Relaxed surfaces of Mn2Nb2Ti7N9 (I4/mmm)

Miller indices refer to the conventional cell with roughly a = 3.0 Å, c = 44.8 Å. A slab's termination, or an adsorbate's site, needn't be the most stable one. Unless it was free, the lattice is the bulk crystal's, which may come from another functional.

A (001) slab (2 Mn, 9 N, 2 Nb and 7 Ti atoms, net moment 0.9 μB), relaxed in r2SCAN with the first 12 atoms held:
20
Lattice="3.0301 0 0 0 3.0301 0 0 0 34.7654" pbc="T T F"
Nb 0 0 12.477
N 1.515 1.515 12.642
N 0 0 14.711
Ti 1.515 1.515 14.782
N 1.515 1.515 16.827
Ti 0 0 16.872
Ti 1.515 1.515 18.919
N 0 0 18.956
Ti 0 0 21.043
N 1.515 1.515 21.043
N 0 0 23.13
Ti 1.515 1.515 23.168
N 0 0 7.281
Nb 1.515 1.515 7.601
Mn 0 0 9.377
Mn 1.515 1.515 10.705
Ti 0 0 25.222
N 1.515 1.515 25.267
Ti 1.515 1.515 27.23
N 0 0 27.393

A (110) slab (10 Mn, 45 N, 10 Nb and 35 Ti atoms), relaxed in r2SCAN:
100
Lattice="4.2853 0 0 -2.1426 22.0542 0 0 0 23.3505" pbc="T T F"
N 0 8.34 7.148
N 2.143 13.714 7.149
N 2.143 6.216 7.334
Mn 0 10.309 7.277
Mn 2.143 11.745 7.278
N 0 15.838 7.335
N 0 0 7.394
N 2.143 2.084 7.393
N 0 4.17 7.403
Nb 2.143 8.288 7.447
Nb 0 13.766 7.447
N 2.143 17.885 7.403
N 0 19.97 7.393
Ti 0 6.242 7.528
Ti 2.143 15.812 7.528
Ti 2.143 0 7.568
Ti 0 2.075 7.564
Ti 2.143 4.174 7.561
Ti 0 17.88 7.561
Ti 2.143 19.979 7.564
N 0 6.331 9.531
Ti 2.143 6.263 9.538
N 2.143 8.414 9.505
Nb 0 8.579 9.451
Mn 2.143 10.353 9.486
Mn 0 11.703 9.487
Nb 2.143 13.475 9.452
N 0 13.641 9.506
N 2.143 15.723 9.531
Ti 0 15.791 9.538
Ti 0 0 9.561
N 2.143 0 9.558
N 0 2.086 9.566
Ti 2.143 2.122 9.56
Ti 0 4.163 9.575
N 2.143 4.208 9.572
N 0 17.847 9.572
Ti 2.143 17.891 9.575
Ti 0 19.932 9.56
N 2.143 19.969 9.566
N 0 0 11.675
Ti 2.143 0 11.675
Ti 0 2.118 11.675
N 2.143 2.097 11.675
N 0 4.235 11.675
Ti 2.143 4.187 11.675
Ti 0 6.299 11.675
N 2.143 6.349 11.675
N 0 8.428 11.675
Nb 2.143 8.577 11.675
Mn 0 10.35 11.675
Mn 2.143 11.706 11.675
Nb 0 13.478 11.675
N 2.143 13.627 11.675
N 0 15.705 11.675
Ti 2.143 15.756 11.675
N 2.143 17.82 11.675
Ti 0 17.868 11.675
Ti 2.143 19.937 11.675
N 0 19.958 11.675
Ti 0 0 13.789
N 2.143 0 13.792
N 0 2.086 13.784
Ti 2.143 2.122 13.791
Ti 0 4.163 13.775
N 2.143 4.208 13.779
N 0 6.331 13.82
Ti 2.143 6.263 13.813
N 2.143 8.414 13.845
N 0 13.641 13.845
N 2.143 15.723 13.82
Ti 0 15.791 13.812
N 0 17.847 13.779
Ti 2.143 17.891 13.775
Ti 0 19.932 13.791
N 2.143 19.969 13.784
Nb 0 8.579 13.899
Mn 2.143 10.353 13.864
Mn 0 11.703 13.864
Nb 2.143 13.475 13.899
Ti 2.143 0 15.782
Ti 0 2.075 15.787
Ti 2.143 4.174 15.789
Ti 0 6.242 15.823
Ti 2.143 15.812 15.823
Ti 0 17.88 15.789
Ti 2.143 19.979 15.787
N 0 4.17 15.947
Nb 2.143 8.288 15.904
Nb 0 13.766 15.904
N 2.143 17.885 15.947
N 0 0 15.956
N 2.143 2.084 15.958
N 2.143 6.216 16.016
N 0 15.838 16.016
N 0 19.97 15.958
Mn 0 10.309 16.074
Mn 2.143 11.745 16.073
N 0 8.34 16.203
N 2.143 13.714 16.202

A (112) slab (10 Mn, 45 N, 10 Nb and 35 Ti atoms), relaxed in r2SCAN:
100
Lattice="4.2853 0 0 0 22.158 0 0 0 25.3103" pbc="T T F"
Mn 0 11.552 7.342
N 0 13.574 7.307
Nb 2.143 13.583 7.633
N 2.143 15.653 7.677
Ti 0 15.589 7.894
N 0 17.653 7.987
Ti 2.143 17.62 8.137
N 2.143 19.714 8.187
Ti 0 19.7 8.356
N 0 21.784 8.397
N 2.143 1.689 8.612
Ti 2.143 21.765 8.572
Ti 0 1.662 8.784
N 0 3.756 8.839
Ti 2.143 3.735 9
N 2.143 5.794 8.989
N 0 7.895 9.007
Ti 0 5.793 9.176
Nb 2.143 7.856 9.297
Mn 0 9.793 9.304
Mn 2.143 11.147 9.254
Nb 0 13.047 9.584
N 2.143 13.135 9.647
N 0 15.264 9.878
Ti 2.143 15.29 9.858
Ti 0 17.418 10.144
N 2.143 17.365 10.127
N 0 19.473 10.346
Ti 2.143 19.46 10.342
Ti 0 21.539 10.553
N 2.143 21.557 10.554
N 0 1.465 10.775
Ti 2.143 1.5 10.774
Ti 0 3.536 11.007
N 2.143 3.569 11.002
Ti 2.143 5.612 11.189
N 0 5.687 11.177
Nb 0 7.911 11.314
N 2.143 7.744 11.359
Mn 2.143 9.682 11.479
Mn 0 11.001 11.632
Nb 2.143 12.77 11.762
N 0 12.916 11.79
N 2.143 15.005 11.997
Ti 0 15.053 12.012
N 0 17.114 12.217
Ti 2.143 17.16 12.22
Ti 0 19.224 12.431
N 2.143 19.241 12.435
N 0 21.33 12.655
Ti 2.143 21.33 12.655
Ti 0 1.277 12.88
N 2.143 1.26 12.875
Ti 2.143 3.341 13.091
N 0 3.388 13.094
Ti 0 5.449 13.299
N 2.143 5.496 13.314
N 0 7.585 13.521
Nb 2.143 7.732 13.548
Mn 0 9.5 13.68
Mn 2.143 10.82 13.831
Nb 0 12.59 13.997
N 2.143 12.757 13.951
N 0 14.815 14.133
Ti 2.143 14.889 14.122
N 2.143 16.933 14.309
Ti 0 16.965 14.304
N 0 19.037 14.535
Ti 2.143 19.001 14.536
Ti 0 21.121 14.758
N 2.143 21.102 14.757
N 0 1.028 14.964
Ti 2.143 1.041 14.968
Ti 0 3.083 15.166
N 2.143 3.137 15.184
N 0 5.236 15.432
Ti 2.143 5.212 15.453
N 2.143 7.367 15.664
Nb 0 7.453 15.726
Mn 0 10.709 16.007
Nb 2.143 12.645 16.014
Mn 2.143 9.354 16.056
Ti 0 14.709 16.135
N 0 12.606 16.303
N 2.143 14.707 16.322
Ti 2.143 16.766 16.31
N 0 16.745 16.472
Ti 0 18.839 16.526
N 2.143 18.812 16.698
Ti 2.143 20.894 16.738
N 0 20.875 16.913
Ti 0 0.801 16.954
N 2.143 0.788 17.123
Ti 2.143 2.881 17.173
N 0 2.848 17.324
Ti 0 4.912 17.417
N 2.143 4.848 17.633
Nb 2.143 6.918 17.678
N 0 6.927 18.004
Mn 0 8.949 17.968
